Relaxed structures from a DFT study of the etch step (*N)2(*NH)SnF + H2O(g) → (*N)2SnF(OH)···*NH2 (H2O adding across the Sn-N back bond (to *NH); Sn in place of the reacting Si atom) on β-Si3N4(0001) with 6.0 NH2 and 6.0 NH per nm²

They can include metastable forms, forms that only their symmetry keeps from distorting, and reference structures, such as a clean host or a free molecule. Many lattices were held, and may come from another functional. Learned potentials proposed many of the starting structures, and made any amorphous part.

A slab (1 F, 45 H, 68 N, 1 O, 44 Si and 1 Sn atoms), relaxed in r2SCAN+rVV10 with the first 60 atoms held:
160
Lattice="13.1581 0 0 -6.5791 11.3953 0 0 0 25" pbc="T T F"
H 10.907 0.976 6
H 6.859 1.361 6
H 1.971 1.461 6
H 4.328 4.775 6
H 0.28 5.159 6
H 8.55 5.26 6
H -2.251 8.573 6
H 6.859 8.958 6
H 1.971 9.058 6
H 4.546 1.866 6.36
H -0.657 2.727 6.36
H 9.269 3.005 6.359
H -2.033 5.664 6.36
H 5.922 6.525 6.36
H 2.689 6.803 6.359
H 4.546 9.463 6.36
H -0.657 10.323 6.36
H -3.89 10.602 6.359
N 8.772 0 7.197
Si 10.487 0.212 7.197
Si 7.731 1.379 7.197
Si 1.52 2.207 7.197
N -0.203 2.392 7.197
N 4.609 2.426 7.197
N 8.752 2.779 7.197
N 2.193 3.798 7.197
Si 3.908 4.011 7.197
Si 1.152 5.177 7.197
Si 8.099 6.006 7.197
N -1.97 6.225 7.197
N 6.376 6.191 7.197
N 2.173 6.577 7.197
N -4.386 7.597 7.197
Si -2.672 7.809 7.197
Si 7.731 8.975 7.197
Si 1.52 9.804 7.197
N -0.203 9.989 7.197
N 4.609 10.023 7.197
N -4.406 10.375 7.197
N 4.386 0 8.649
N 10.985 1.02 8.649
N 1.97 1.372 8.649
N 6.783 1.406 8.649
Si 5.059 1.591 8.649
Si -1.152 2.42 8.649
Si 9.251 3.586 8.649
N -2.193 3.799 8.649
N 4.406 4.818 8.649
N 0.203 5.205 8.649
N 8.549 5.171 8.649
Si -1.52 5.389 8.649
Si 5.427 6.218 8.649
Si 2.672 7.384 8.649
N 4.386 7.597 8.649
N -2.173 8.617 8.649
N 1.97 8.969 8.649
N 6.782 9.003 8.649
Si 5.059 9.188 8.649
Si -1.152 10.017 8.649
Si -3.908 11.183 8.649
N 8.779 0 10.129
Si 10.498 0.202 10.101
Si 7.739 1.386 10.098
Si 1.499 2.196 10.121
N -0.229 2.405 10.11
N 4.625 2.419 10.092
N 8.75 2.796 10.094
Si 3.909 4 10.109
Si 1.157 5.182 10.112
Si 8.081 6.008 10.097
N -1.95 6.225 10.09
N 6.358 6.195 10.093
N 2.18 6.588 10.093
N 8.771 7.59 10.134
Si -2.666 7.802 10.1
Si 7.74 8.977 10.097
Si 1.51 9.806 10.098
N -0.212 9.982 10.091
N 4.624 10.013 10.095
N -4.361 10.339 10.071
N 2.19 3.79 10.153
N 1.954 1.285 11.495
Si 5.082 1.593 11.549
Si 9.225 3.622 11.544
Si 5.408 6.209 11.546
Si 2.67 7.401 11.548
Si -3.873 11.161 11.513
N 10.995 1.005 11.562
N 6.802 1.405 11.551
Si -1.195 2.445 11.565
N 10.933 3.833 11.61
N 4.396 4.815 11.561
N 0.224 5.219 11.579
N 8.515 5.192 11.558
Si -1.499 5.402 11.55
N 4.39 7.606 11.642
N -2.171 8.606 11.555
N 1.956 8.974 11.551
N 6.804 9.039 11.564
Si 5.081 9.189 11.555
Si -1.15 10 11.552
N -2.166 11.391 11.636
N 4.596 2.48 12.917
N 8.729 2.734 12.923
N 6.427 6.241 12.918
N -2.03 6.263 12.927
N 2.19 6.541 12.941
N -0.159 9.994 12.943
N 4.546 10.039 12.946
N -4.398 10.366 12.937
Si 10.461 0.222 13.009
Si 7.716 1.358 13.017
N -0.378 2.526 13.047
Si 8.116 6.037 13.013
Si -2.675 7.841 13.027
Si 7.743 8.992 13.026
Si 1.532 9.796 13.013
Si 3.918 4.043 13.052
Si 1.165 5.173 13.055
N -4.382 7.621 13.193
N 2.182 11.387 13.172
Sn 1.526 1.931 13.382
N 2.234 3.867 13.352
H -0.538 3.404 13.545
H -2.421 5.627 13.62
H 2.957 6.496 13.612
H 4.036 9.407 13.57
H -0.512 10.665 13.625
H 4.294 1.856 13.667
H 9.385 2.851 13.685
H 5.996 6.777 13.663
H -3.681 10.386 13.663
N 6.743 1.294 14.436
H 11.357 1.938 14.374
N 4.457 4.926 14.448
N 0.115 5.168 14.434
N 8.642 5.193 14.433
N -2.234 8.721 14.437
N 2.116 8.975 14.419
H 5.879 9.438 14.434
N 10.979 1.002 14.487
H -0.543 5.929 14.531
N 6.834 9.105 14.495
F 2.918 1.269 14.637
H 6.072 2.023 14.63
H 8.218 4.294 14.623
H 5.453 4.993 14.606
H 1.811 8.019 14.552
H -1.263 8.926 14.616
H 12.635 0.627 14.757
O 0.478 0.614 14.868
H -5.835 11.065 14.859
H 10.303 0.953 15.239
H 6.94 8.371 15.179
H 7.181 0.943 15.275
H 3.979 4.618 15.286
H 0.587 4.964 15.305
H 8.678 5.76 15.27
H -2.75 8.514 15.28
H 2.048 9.509 15.276

A slab (1 F, 45 H, 68 N, 1 O, 44 Si and 1 Sn atoms), relaxed in r2SCAN+rVV10 with the first 60 atoms held:
160
Lattice="13.1581 0 0 -6.5791 11.3953 0 0 0 25" pbc="T T F"
H 10.907 0.976 6
H 6.859 1.361 6
H 1.971 1.461 6
H 4.328 4.775 6
H 0.28 5.159 6
H 8.55 5.26 6
H -2.251 8.573 6
H 6.859 8.958 6
H 1.971 9.058 6
H 4.546 1.866 6.36
H -0.657 2.727 6.36
H 9.269 3.005 6.359
H -2.033 5.664 6.36
H 5.922 6.525 6.36
H 2.689 6.803 6.359
H 4.546 9.463 6.36
H -0.657 10.323 6.36
H -3.89 10.602 6.359
N 8.772 0 7.197
Si 10.487 0.212 7.197
Si 7.731 1.379 7.197
Si 1.52 2.207 7.197
N -0.203 2.392 7.197
N 4.609 2.426 7.197
N 8.752 2.779 7.197
N 2.193 3.798 7.197
Si 3.908 4.011 7.197
Si 1.152 5.177 7.197
Si 8.099 6.006 7.197
N -1.97 6.225 7.197
N 6.376 6.191 7.197
N 2.173 6.577 7.197
N -4.386 7.597 7.197
Si -2.672 7.809 7.197
Si 7.731 8.975 7.197
Si 1.52 9.804 7.197
N -0.203 9.989 7.197
N 4.609 10.023 7.197
N -4.406 10.375 7.197
N 4.386 0 8.649
N 10.985 1.02 8.649
N 1.97 1.372 8.649
N 6.783 1.406 8.649
Si 5.059 1.591 8.649
Si -1.152 2.42 8.649
Si 9.251 3.586 8.649
N -2.193 3.799 8.649
N 4.406 4.818 8.649
N 0.203 5.205 8.649
N 8.549 5.171 8.649
Si -1.52 5.389 8.649
Si 5.427 6.218 8.649
Si 2.672 7.384 8.649
N 4.386 7.597 8.649
N -2.173 8.617 8.649
N 1.97 8.969 8.649
N 6.782 9.003 8.649
Si 5.059 9.188 8.649
Si -1.152 10.017 8.649
Si -3.908 11.183 8.649
N 8.764 0.015 10.126
Si 10.487 0.208 10.103
Si 7.73 1.405 10.107
Si 1.5 2.209 10.083
N -0.227 2.401 10.114
N 4.613 2.415 10.097
N 8.753 2.805 10.101
Si 3.916 4.006 10.113
Si 1.157 5.194 10.12
Si 8.085 6.001 10.101
N -1.95 6.214 10.097
N 6.364 6.199 10.088
N 2.184 6.596 10.101
N 8.774 7.582 10.131
Si -2.666 7.794 10.099
Si 7.739 8.964 10.095
Si 1.512 9.817 10.095
N -0.211 9.982 10.088
N 4.617 10.02 10.091
N -4.356 10.323 10.063
N 2.192 3.798 10.16
N 1.991 1.269 11.41
Si 5.05 1.572 11.549
Si 2.677 7.43 11.55
N 1.964 8.999 11.548
Si -1.142 9.984 11.549
Si -3.871 11.132 11.505
N 10.969 1.009 11.56
N 6.777 1.441 11.566
Si -1.179 2.409 11.587
Si 9.246 3.618 11.562
N -2.195 3.813 11.648
N 4.437 4.812 11.563
N 0.23 5.232 11.589
N 8.531 5.189 11.562
Si -1.494 5.395 11.566
Si 5.426 6.229 11.55
N 4.396 7.617 11.636
N -2.172 8.602 11.552
N 6.806 9.044 11.556
Si 5.083 9.206 11.555
N -2.167 11.366 11.635
N 4.42 2.417 12.916
N 8.745 2.744 12.944
N -2.023 6.266 12.938
N 6.438 6.266 12.92
N -0.153 9.99 12.939
N 4.563 10.07 12.935
Si 10.459 0.238 13.031
Si 7.719 1.38 13.017
Si 8.127 6.051 13.013
N 2.167 6.62 12.958
Si -2.675 7.841 13.025
Si 7.723 9.011 13.031
Si 1.542 9.809 13.02
N -4.43 10.41 12.961
N -0.307 2.375 13.061
Si 3.961 4.089 13.069
Si 1.149 5.253 13.077
N 8.748 0.01 13.17
Sn 1.672 2.096 13.191
N -4.382 7.647 13.178
N 2.276 3.992 13.322
H 9.503 2.675 13.626
H -2.43 5.636 13.63
H 2.918 6.593 13.646
H 6.082 6.924 13.614
H 4.188 9.431 13.636
H -0.545 10.609 13.644
H -0.564 3.166 13.655
H -3.701 10.388 13.675
H 4.624 1.915 13.775
N 6.711 1.378 14.436
N 8.681 5.221 14.422
N -2.232 8.736 14.434
N 6.724 8.93 14.436
N 2.107 9.018 14.449
N 10.817 1.108 14.477
H 8.408 4.255 14.539
N 4.542 4.86 14.476
N 0.144 5.148 14.467
H 5.509 5.107 14.611
H -0.563 5.85 14.628
H 1.782 8.081 14.641
H -1.247 8.868 14.618
H 6.094 9.707 14.587
H 11.774 1.376 14.657
H 6.34 2.276 14.725
F 2.137 1.395 14.969
H 7.153 0.939 15.235
H 10.349 0.76 15.303
H 4.026 4.664 15.327
H 0.649 4.893 15.311
H 8.611 5.739 15.287
H -2.726 8.458 15.272
H 7.241 8.725 15.282
H 2.098 9.594 15.28
H 2.293 2.902 16.017
O 2.336 3.734 16.523
H 2.298 3.457 17.443

A slab (1 F, 45 H, 68 N, 1 O, 44 Si and 1 Sn atoms), relaxed in r2SCAN+rVV10 with the first 60 atoms held:
160
Lattice="13.1581 0 0 -6.5791 11.3953 0 0 0 25" pbc="T T F"
H 10.907 0.976 6
H 6.859 1.361 6
H 1.971 1.461 6
H 4.328 4.775 6
H 0.28 5.159 6
H 8.55 5.26 6
H -2.251 8.573 6
H 6.859 8.958 6
H 1.971 9.058 6
H 4.546 1.866 6.36
H -0.657 2.727 6.36
H 9.269 3.005 6.359
H -2.033 5.664 6.36
H 5.922 6.525 6.36
H 2.689 6.803 6.359
H 4.546 9.463 6.36
H -0.657 10.323 6.36
H -3.89 10.602 6.359
N 8.772 0 7.197
Si 10.487 0.212 7.197
Si 7.731 1.379 7.197
Si 1.52 2.207 7.197
N -0.203 2.392 7.197
N 4.609 2.426 7.197
N 8.752 2.779 7.197
N 2.193 3.798 7.197
Si 3.908 4.011 7.197
Si 1.152 5.177 7.197
Si 8.099 6.006 7.197
N -1.97 6.225 7.197
N 6.376 6.191 7.197
N 2.173 6.577 7.197
N -4.386 7.597 7.197
Si -2.672 7.809 7.197
Si 7.731 8.975 7.197
Si 1.52 9.804 7.197
N -0.203 9.989 7.197
N 4.609 10.023 7.197
N -4.406 10.375 7.197
N 4.386 0 8.649
N 10.985 1.02 8.649
N 1.97 1.372 8.649
N 6.783 1.406 8.649
Si 5.059 1.591 8.649
Si -1.152 2.42 8.649
Si 9.251 3.586 8.649
N -2.193 3.799 8.649
N 4.406 4.818 8.649
N 0.203 5.205 8.649
N 8.549 5.171 8.649
Si -1.52 5.389 8.649
Si 5.427 6.218 8.649
Si 2.672 7.384 8.649
N 4.386 7.597 8.649
N -2.173 8.617 8.649
N 1.97 8.969 8.649
N 6.782 9.003 8.649
Si 5.059 9.188 8.649
Si -1.152 10.017 8.649
Si -3.908 11.183 8.649
N 8.762 0.013 10.122
Si 10.484 0.207 10.103
Si 7.73 1.403 10.106
Si 1.503 2.208 10.087
N -0.224 2.403 10.109
N 4.615 2.416 10.097
N 8.751 2.804 10.099
Si 3.917 4.006 10.114
Si 1.156 5.195 10.122
Si 8.086 6.001 10.1
N -1.946 6.214 10.098
N 6.364 6.197 10.088
N 2.182 6.596 10.102
N 8.776 7.583 10.131
Si -2.663 7.795 10.101
Si 7.74 8.966 10.095
Si 1.511 9.817 10.094
N -0.212 9.981 10.089
N 4.617 10.02 10.09
N -4.358 10.327 10.065
N 2.193 3.801 10.167
N 1.997 1.28 11.42
Si 5.054 1.572 11.549
Si 5.426 6.232 11.549
Si 2.682 7.434 11.547
N 1.965 8.999 11.547
Si -3.872 11.137 11.507
N 10.961 1.012 11.554
N 6.779 1.439 11.564
Si -1.183 2.406 11.572
Si 9.241 3.616 11.56
N -2.198 3.811 11.644
N 4.434 4.813 11.567
N 0.23 5.231 11.601
N 8.529 5.188 11.561
Si -1.499 5.391 11.567
N 4.399 7.621 11.634
N -2.165 8.598 11.555
N 6.808 9.041 11.554
Si 5.087 9.211 11.555
Si -1.14 9.985 11.553
N -2.166 11.367 11.637
N 4.432 2.422 12.916
N 8.741 2.748 12.944
N -2.035 6.255 12.942
N 6.438 6.271 12.92
N -0.145 9.994 12.939
N 4.576 10.079 12.935
Si 10.474 0.249 13.041
Si 7.722 1.379 13.015
N -0.299 2.366 13.027
Si 8.125 6.051 13.012
N 2.189 6.61 12.953
Si -2.677 7.841 13.027
Si 7.724 9.01 13.03
Si 1.552 9.816 13.019
N -4.43 10.404 12.953
Si 3.965 4.084 13.07
Si 1.162 5.251 13.076
N 8.758 0.015 13.166
Sn 1.666 2.089 13.211
N -4.382 7.644 13.177
N 2.281 3.99 13.37
H 9.507 2.67 13.618
H -2.49 5.627 13.609
H 2.951 6.585 13.63
H 6.088 6.941 13.606
H 4.213 9.444 13.645
H -0.532 10.621 13.641
H -0.666 3.016 13.714
H -3.721 10.412 13.685
H 4.579 1.896 13.773
N 6.714 1.363 14.433
N 8.681 5.218 14.417
N -2.226 8.731 14.433
N 6.728 8.93 14.438
N 2.12 9.019 14.441
N 10.806 1.119 14.485
H 8.422 4.249 14.535
N 4.574 4.873 14.465
N 0.159 5.251 14.5
H -0.611 5.913 14.467
H 5.55 5.107 14.56
H 1.793 8.083 14.63
H -1.243 8.885 14.609
H 6.113 9.717 14.6
H 6.316 2.252 14.713
H 11.722 1.409 14.799
F 2.176 1.304 14.928
H 7.161 0.939 15.236
H 10.214 0.877 15.268
H 4.127 4.628 15.337
H 0.725 5.435 15.324
H 8.635 5.734 15.285
H -2.717 8.468 15.277
H 7.247 8.714 15.28
H 2.133 9.59 15.276
H -0.03 3.519 15.636
H 0.777 2.259 16.021
O -0.088 2.68 16.127

A slab (1 F, 45 H, 68 N, 1 O, 44 Si and 1 Sn atoms), relaxed in r2SCAN+rVV10 with the first 60 atoms held:
160
Lattice="13.1581 0 0 -6.5791 11.3953 0 0 0 25" pbc="T T F"
H 10.907 0.976 6
H 6.859 1.361 6
H 1.971 1.461 6
H 4.328 4.775 6
H 0.28 5.159 6
H 8.55 5.26 6
H -2.251 8.573 6
H 6.859 8.958 6
H 1.971 9.058 6
H 4.546 1.866 6.36
H -0.657 2.727 6.36
H 9.269 3.005 6.359
H -2.033 5.664 6.36
H 5.922 6.525 6.36
H 2.689 6.803 6.359
H 4.546 9.463 6.36
H -0.657 10.323 6.36
H -3.89 10.602 6.359
N 8.772 0 7.197
Si 10.487 0.212 7.197
Si 7.731 1.379 7.197
Si 1.52 2.207 7.197
N -0.203 2.392 7.197
N 4.609 2.426 7.197
N 8.752 2.779 7.197
N 2.193 3.798 7.197
Si 3.908 4.011 7.197
Si 1.152 5.177 7.197
Si 8.099 6.006 7.197
N -1.97 6.225 7.197
N 6.376 6.191 7.197
N 2.173 6.577 7.197
N -4.386 7.597 7.197
Si -2.672 7.809 7.197
Si 7.731 8.975 7.197
Si 1.52 9.804 7.197
N -0.203 9.989 7.197
N 4.609 10.023 7.197
N -4.406 10.375 7.197
N 4.386 0 8.649
N 10.985 1.02 8.649
N 1.97 1.372 8.649
N 6.783 1.406 8.649
Si 5.059 1.591 8.649
Si -1.152 2.42 8.649
Si 9.251 3.586 8.649
N -2.193 3.799 8.649
N 4.406 4.818 8.649
N 0.203 5.205 8.649
N 8.549 5.171 8.649
Si -1.52 5.389 8.649
Si 5.427 6.218 8.649
Si 2.672 7.384 8.649
N 4.386 7.597 8.649
N -2.173 8.617 8.649
N 1.97 8.969 8.649
N 6.782 9.003 8.649
Si 5.059 9.188 8.649
Si -1.152 10.017 8.649
Si -3.908 11.183 8.649
N 8.767 0.016 10.126
Si 10.489 0.209 10.105
Si 7.728 1.4 10.106
Si 1.5 2.206 10.088
N -0.227 2.405 10.114
N 4.613 2.414 10.098
N 8.75 2.801 10.098
Si 3.917 4.005 10.114
Si 1.159 5.195 10.118
Si 8.084 6.002 10.097
N -1.947 6.215 10.096
N 6.363 6.195 10.087
N 2.185 6.596 10.103
N 8.776 7.581 10.122
Si -2.665 7.794 10.098
Si 7.74 8.962 10.095
Si 1.514 9.818 10.096
N -0.21 9.984 10.088
N 4.62 10.022 10.094
N -4.36 10.326 10.065
N 2.193 3.798 10.165
N 1.985 1.272 11.422
Si 5.425 6.23 11.549
Si 2.682 7.436 11.549
N -2.17 8.6 11.548
N 1.971 9.003 11.547
Si -1.142 9.983 11.549
Si -3.88 11.129 11.512
N 10.967 1.017 11.562
N 6.774 1.433 11.564
Si 5.046 1.567 11.55
Si -1.182 2.416 11.583
Si 9.24 3.617 11.551
N -2.202 3.817 11.647
N 4.431 4.813 11.567
N 0.233 5.228 11.59
N 8.53 5.186 11.554
Si -1.494 5.397 11.563
N 4.399 7.62 11.638
N 6.811 9.025 11.552
Si 5.094 9.21 11.56
N -2.173 11.362 11.64
N 4.414 2.415 12.916
N 8.721 2.746 12.934
N -2.02 6.266 12.936
N 6.439 6.26 12.919
N -0.144 9.977 12.932
N 4.61 10.097 12.934
Si 10.462 0.236 13.035
Si 7.714 1.365 13.017
Si 8.129 6.046 13.002
N 2.167 6.623 12.954
Si -2.675 7.843 13.021
Si 7.717 8.994 13.039
Si 1.552 9.8 13.03
N -4.448 10.398 12.958
N -0.314 2.422 13.065
Si 3.961 4.085 13.07
Si 1.156 5.258 13.073
N 8.754 0.005 13.166
Sn 1.667 2.094 13.21
N -4.375 7.631 13.155
N 2.276 3.995 13.365
H 9.45 2.764 13.641
H -0.51 3.278 13.593
H -2.439 5.635 13.62
H 6.085 6.931 13.603
H 2.904 6.632 13.657
H 4.441 9.486 13.728
H -3.745 10.417 13.696
H -0.559 10.549 13.663
H 4.629 1.915 13.775
N 6.72 1.367 14.438
N 0.116 5.17 14.447
N 8.675 5.211 14.418
N -2.233 8.732 14.432
N 10.875 1.037 14.512
H 11.592 1.751 14.457
N 4.579 4.856 14.466
N 6.75 8.863 14.457
N 2.093 9.024 14.463
H 8.319 4.277 14.571
H 5.548 5.117 14.558
H -0.593 5.879 14.568
H -1.253 8.837 14.649
H 1.763 8.105 14.711
H 6.36 2.252 14.772
F 2.091 1.261 14.924
H 6.398 9.722 14.881
H 10.124 1.266 15.147
H 7.066 0.821 15.216
H 7.255 8.373 15.187
H 4.118 4.653 15.34
H 0.584 4.942 15.314
H 8.646 5.756 15.27
H -2.772 8.514 15.259
H 2.261 9.61 15.268
H 12.236 0.245 15.619
H 0.608 0.336 15.796
O 6.403 11.276 16.137

A slab (1 F, 45 H, 68 N, 1 O, 44 Si and 1 Sn atoms), relaxed in r2SCAN+rVV10 with the first 60 atoms held:
160
Lattice="13.1581 0 0 -6.5791 11.3953 0 0 0 25" pbc="T T F"
H 10.907 0.976 6
H 6.859 1.361 6
H 1.971 1.461 6
H 4.328 4.775 6
H 0.28 5.159 6
H 8.55 5.26 6
H -2.251 8.573 6
H 6.859 8.958 6
H 1.971 9.058 6
H 4.546 1.866 6.36
H -0.657 2.727 6.36
H 9.269 3.005 6.359
H -2.033 5.664 6.36
H 5.922 6.525 6.36
H 2.689 6.803 6.359
H 4.546 9.463 6.36
H -0.657 10.323 6.36
H -3.89 10.602 6.359
N 8.772 0 7.197
Si 10.487 0.212 7.197
Si 7.731 1.379 7.197
Si 1.52 2.207 7.197
N -0.203 2.392 7.197
N 4.609 2.426 7.197
N 8.752 2.779 7.197
N 2.193 3.798 7.197
Si 3.908 4.011 7.197
Si 1.152 5.177 7.197
Si 8.099 6.006 7.197
N -1.97 6.225 7.197
N 6.376 6.191 7.197
N 2.173 6.577 7.197
N -4.386 7.597 7.197
Si -2.672 7.809 7.197
Si 7.731 8.975 7.197
Si 1.52 9.804 7.197
N -0.203 9.989 7.197
N 4.609 10.023 7.197
N -4.406 10.375 7.197
N 4.386 0 8.649
N 10.985 1.02 8.649
N 1.97 1.372 8.649
N 6.783 1.406 8.649
Si 5.059 1.591 8.649
Si -1.152 2.42 8.649
Si 9.251 3.586 8.649
N -2.193 3.799 8.649
N 4.406 4.818 8.649
N 0.203 5.205 8.649
N 8.549 5.171 8.649
Si -1.52 5.389 8.649
Si 5.427 6.218 8.649
Si 2.672 7.384 8.649
N 4.386 7.597 8.649
N -2.173 8.617 8.649
N 1.97 8.969 8.649
N 6.782 9.003 8.649
Si 5.059 9.188 8.649
Si -1.152 10.017 8.649
Si -3.908 11.183 8.649
Si 10.496 0.196 10.104
Si 7.739 1.383 10.097
Si 1.511 2.193 10.133
N -0.226 2.408 10.111
N 4.623 2.42 10.09
N 8.75 2.793 10.091
Si 3.912 4.001 10.109
Si 1.159 5.178 10.11
Si 8.077 6.009 10.096
N -1.942 6.229 10.089
N 6.357 6.194 10.091
N 2.172 6.589 10.096
N 8.774 7.588 10.127
Si -2.666 7.805 10.101
Si 7.743 8.975 10.096
Si 1.508 9.803 10.101
N -0.214 9.985 10.091
N 4.626 10.014 10.094
N -4.364 10.345 10.075
N 2.2 11.394 10.126
N 2.192 3.789 10.15
N 1.941 1.291 11.521
N 6.804 1.407 11.547
Si 5.084 1.597 11.547
Si -1.241 2.444 11.507
Si 9.209 3.625 11.542
Si -1.501 5.407 11.548
Si 5.089 9.182 11.548
Si -3.883 11.162 11.525
N 4.406 0.001 11.637
N 10.989 0.997 11.578
N 10.92 3.838 11.59
N 4.391 4.821 11.557
N 0.223 5.181 11.582
N 8.505 5.191 11.557
Si 5.409 6.212 11.551
Si 2.671 7.404 11.551
N 4.388 7.605 11.632
N -2.174 8.61 11.554
N 1.952 8.974 11.554
N 6.808 9.026 11.555
Si -1.154 10.006 11.554
N 4.626 2.5 12.91
N 8.743 2.73 12.923
N -2.035 6.261 12.925
N 6.417 6.25 12.927
N 2.186 6.537 12.942
N -0.159 9.997 12.942
N 4.581 10.041 12.929
Si 10.455 0.184 13.036
Si 7.716 1.362 13.015
N -0.408 2.529 13.049
Si 3.925 4.047 13.048
Si 8.105 6.041 13.012
Si -2.683 7.843 13.023
Si 7.724 8.994 13.031
Si 1.533 9.795 13.021
N -4.423 10.378 12.954
Si 1.182 5.164 13.051
N -4.388 7.625 13.18
N 2.176 11.391 13.161
N 2.234 3.839 13.339
H -0.451 3.481 13.45
Sn 1.611 1.88 13.464
H -2.459 5.627 13.603
H 2.95 6.502 13.62
H 6.058 6.909 13.618
H 4.225 9.403 13.641
H -0.518 10.66 13.629
H 4.364 1.872 13.673
H -1.027 2.022 13.71
H 9.428 2.826 13.666
H -3.712 10.404 13.685
N 6.756 1.3 14.44
N 4.422 4.946 14.439
N 0.102 5.103 14.399
N 8.656 5.193 14.421
N -2.236 8.718 14.434
N 6.731 8.914 14.443
N 2.108 8.985 14.429
N 10.948 0.952 14.501
H -0.585 5.836 14.508
F 3.142 1.152 14.598
H 8.246 4.283 14.588
H 5.405 5.128 14.579
H 1.799 8.039 14.604
H -1.26 8.918 14.599
H 6.153 9.723 14.63
H 6.097 2.03 14.663
H 11.847 0.746 14.939
O 0.6 1.074 15.019
H 10.238 1.164 15.186
H 7.175 0.894 15.263
H 3.966 4.649 15.291
H 0.519 4.825 15.277
H 8.629 5.752 15.265
H -2.72 8.462 15.283
H 7.252 8.66 15.274
H 2.134 9.54 15.274
H 1.27 0.614 15.538

A slab (1 F, 45 H, 68 N, 1 O, 44 Si and 1 Sn atoms), relaxed in r2SCAN+rVV10 with the first 60 atoms held:
160
Lattice="13.1581 0 0 -6.5791 11.3953 0 0 0 25" pbc="T T F"
H 10.907 0.976 6
H 6.859 1.361 6
H 1.971 1.461 6
H 4.328 4.775 6
H 0.28 5.159 6
H 8.55 5.26 6
H -2.251 8.573 6
H 6.859 8.958 6
H 1.971 9.058 6
H 4.546 1.866 6.36
H -0.657 2.727 6.36
H 9.268 3.005 6.359
H -2.033 5.664 6.36
H 5.922 6.525 6.36
H 2.69 6.803 6.359
H 4.546 9.463 6.36
H -0.657 10.323 6.36
H -3.89 10.602 6.359
N 8.772 0 7.197
Si 10.487 0.212 7.197
Si 7.731 1.378 7.197
Si 1.52 2.207 7.197
N -0.203 2.392 7.197
N 4.609 2.426 7.197
N 8.752 2.779 7.197
N 2.193 3.798 7.197
Si 3.908 4.011 7.197
Si 1.152 5.177 7.197
Si 8.099 6.006 7.197
N -1.97 6.225 7.197
N 6.376 6.19 7.197
N 2.173 6.577 7.197
N -4.386 7.597 7.197
Si -2.672 7.809 7.197
Si 7.731 8.975 7.197
Si 1.52 9.804 7.197
N -0.203 9.989 7.197
N 4.609 10.023 7.197
N -4.406 10.375 7.197
N 4.386 0 8.649
N 10.985 1.02 8.649
N 1.97 1.372 8.649
N 6.782 1.406 8.649
Si 5.059 1.591 8.649
Si -1.152 2.42 8.649
Si 9.251 3.586 8.649
N -2.193 3.798 8.649
N 4.406 4.818 8.649
N 0.203 5.205 8.649
N 8.549 5.171 8.649
Si -1.52 5.39 8.649
Si 5.427 6.218 8.649
Si 2.672 7.384 8.649
N 4.386 7.597 8.649
N -2.173 8.617 8.649
N 1.97 8.969 8.649
N 6.782 9.003 8.649
Si 5.059 9.188 8.649
Si -1.152 10.017 8.649
Si -3.908 11.183 8.649
Si 10.496 0.196 10.104
Si 7.739 1.383 10.097
Si 1.511 2.193 10.133
N -0.226 2.408 10.112
N 4.623 2.419 10.09
N 8.75 2.793 10.092
Si 3.912 4.001 10.109
Si 1.159 5.178 10.111
Si 8.077 6.01 10.097
N -1.942 6.229 10.09
N 6.356 6.194 10.091
N 2.172 6.589 10.096
N 8.774 7.588 10.128
Si -2.666 7.805 10.101
Si 7.742 8.975 10.097
Si 1.508 9.803 10.101
N -0.214 9.985 10.092
N 4.626 10.014 10.094
N -4.364 10.344 10.075
N 2.2 11.394 10.126
N 2.192 3.789 10.15
N 1.941 1.291 11.521
N 6.804 1.406 11.548
Si 5.084 1.597 11.548
Si -1.242 2.444 11.507
Si 9.209 3.625 11.542
Si -1.501 5.407 11.548
Si 5.09 9.182 11.549
Si -3.883 11.162 11.525
N 4.406 0.001 11.638
N 10.989 0.997 11.578
N 10.92 3.838 11.591
N 4.391 4.821 11.557
N 0.222 5.181 11.582
N 8.506 5.191 11.557
Si 5.409 6.212 11.551
Si 2.67 7.404 11.551
N 4.388 7.605 11.633
N -2.175 8.611 11.555
N 1.953 8.974 11.554
N 6.808 9.026 11.555
Si -1.154 10.006 11.554
N 4.627 2.5 12.91
N 8.742 2.731 12.924
N 6.417 6.25 12.927
N -2.035 6.261 12.925
N 2.186 6.537 12.942
N -0.16 9.996 12.942
N 4.58 10.041 12.93
Si 10.455 0.185 13.036
Si 7.716 1.362 13.016
N -0.408 2.529 13.049
Si 3.925 4.047 13.048
Si 8.105 6.041 13.012
Si -2.683 7.843 13.023
Si 7.725 8.995 13.031
Si 1.532 9.795 13.021
N -4.423 10.378 12.955
Si 1.182 5.164 13.051
N -4.387 7.625 13.18
N 2.176 11.391 13.161
N 2.234 3.839 13.338
H -0.451 3.482 13.45
Sn 1.61 1.88 13.464
H -2.458 5.627 13.604
H 2.95 6.501 13.62
H 6.057 6.908 13.618
H 4.225 9.403 13.642
H -0.519 10.659 13.63
H 4.365 1.873 13.674
H -1.027 2.023 13.711
H 9.426 2.828 13.668
H -3.711 10.405 13.686
N 6.757 1.301 14.441
N 4.421 4.946 14.439
N 0.103 5.105 14.4
N 8.654 5.194 14.423
N -2.234 8.716 14.436
N 6.731 8.915 14.443
N 2.106 8.985 14.43
N 10.947 0.953 14.502
H -0.584 5.838 14.508
F 3.141 1.151 14.598
H 8.242 4.286 14.593
H 5.405 5.126 14.581
H 1.799 8.039 14.604
H -1.258 8.914 14.602
H 6.155 9.725 14.631
H 6.098 2.031 14.665
H 11.848 0.746 14.938
O 0.599 1.074 15.018
H 10.237 1.158 15.188
H 7.175 0.892 15.263
H 3.964 4.648 15.291
H 0.521 4.828 15.278
H 8.634 5.756 15.265
H -2.721 8.462 15.284
H 7.251 8.658 15.274
H 2.128 9.539 15.275
H 1.268 0.611 15.537
